Relaxed structures: P4/nmm BiOCl(001) on Pm-3m SrTiO3(100)

1 cell of BiOCl(001) on 1 of SrTiO3(100), with [010] along [010]; the film is strained by +0.2% and +0.2% in the plane and +0.0% along its normal. The learned potential PET-MAD placed the film on the substrate, for up to three pairs of terminations. DFT then relaxed up to 6 Å on each side of the interface, with the rest of the substrate held and the rest of the film rigid, and the same atoms of each slab alone.

The interface (6 Bi, 6 Cl, 21 O, 5 Sr and 5 Ti atoms), relaxed in r2SCAN+rVV10:
43
Lattice="3.902 0 0 0 3.902 0 0 0 53.76" pbc="T T F"
O 1.989 0.034 6.75
Ti 1.89 1.905 6.843
O 0.046 1.979 6.756
Sr 3.867 3.886 8.584
O 1.97 1.957 8.684
O 1.979 0.001 10.635
O 0.022 1.952 10.634
Ti 1.908 1.948 10.652
Sr 0 0 12.574
O 1.951 1.951 12.574
O 1.951 0 14.525
O 0 1.951 14.525
Ti 1.951 1.951 14.525
Sr 0 0 16.476
O 1.951 1.951 16.476
O 1.951 0 18.427
O 0 1.951 18.427
Ti 1.951 1.951 18.427
Sr 3.901 0.001 20.337
O 1.952 1.954 20.365
O 1.951 0.004 22.327
O 0.001 1.955 22.327
Ti 1.949 1.953 22.381
Sr 3.9 0.001 24.074
O 1.953 1.96 24.287
Cl 0.006 0.102 27.116
Bi 1.958 2.057 28.439
O 1.957 0.104 29.682
O 0.007 2.055 29.682
Bi 0.006 0.106 30.938
Cl 1.957 2.058 32.257
Cl 0.007 0.109 34.442
Bi 1.958 2.059 35.769
O 1.957 0.108 37.025
O 0.007 2.058 37.025
Bi 0.006 0.107 38.281
Cl 1.957 2.058 39.608
Cl 0.007 0.109 41.793
Bi 1.955 2.065 43.127
O 1.958 0.113 44.372
O 0.004 2.064 44.376
Bi 0.002 0.108 45.624
Cl 1.958 2.063 46.994

The strained slab of P4/nmm BiOCl(001) alone (6 Bi, 6 Cl and 6 O atoms), relaxed in r2SCAN+rVV10:
18
Lattice="3.902 0 0 0 3.902 0 0 0 33.6" pbc="T T F"
Cl 0.011 0.131 6.83
Bi 1.959 2.077 8.201
O 1.961 0.128 9.451
O 0.01 2.079 9.451
Bi 0.009 0.129 10.698
Cl 1.961 2.074 12.033
Cl 0.011 0.125 14.219
Bi 1.962 2.076 15.545
O 1.961 0.125 16.801
O 0.011 2.075 16.801
Bi 0.01 0.123 18.057
Cl 1.961 2.074 19.384
Cl 0.011 0.125 21.57
Bi 1.959 2.082 22.903
O 1.962 0.129 24.148
O 0.009 2.08 24.152
Bi 0.006 0.124 25.4
Cl 1.962 2.079 26.77

The interface (6 Bi, 6 Cl, 21 O, 5 Sr and 5 Ti atoms), relaxed in r2SCAN+rVV10:
43
Lattice="3.902 0 0 0 3.902 0 0 0 53.76" pbc="T T F"
O 1.948 1.948 6.914
Sr 0.004 0.002 7.123
Ti 1.952 1.952 8.815
O 3.901 1.949 8.86
O 1.95 3.9 8.86
O 1.95 1.949 10.826
Sr 0.002 0.001 10.868
O 1.951 0 12.761
O 0 1.951 12.761
Ti 1.951 1.951 12.761
Sr 0 0 14.712
O 1.951 1.951 14.712
O 1.951 0 16.663
O 0 1.951 16.663
Ti 1.951 1.951 16.663
Sr 0 0 18.614
O 1.951 1.951 18.614
Ti 1.941 1.93 20.544
O 1.955 0.01 20.554
O 0.004 1.961 20.554
O 1.965 1.968 22.51
Sr 3.88 3.878 22.605
O 1.978 0.04 24.432
Ti 1.893 1.891 24.364
O 0.037 1.98 24.432
Cl 2.009 2.015 27.061
Bi 0.06 0.068 28.323
O 2.01 0.067 29.576
O 0.059 2.016 29.577
Bi 2.01 2.019 30.827
Cl 0.06 0.067 32.154
Cl 2.011 2.02 34.339
Bi 0.06 0.069 35.666
O 2.011 0.067 36.922
O 0.06 2.019 36.922
Bi 2.011 2.018 38.178
Cl 0.06 0.067 39.504
Cl 2.011 2.02 41.69
Bi 0.057 0.074 43.024
O 2.009 0.073 44.272
O 0.061 2.024 44.269
Bi 2.007 2.019 45.521
Cl 0.061 0.072 46.891
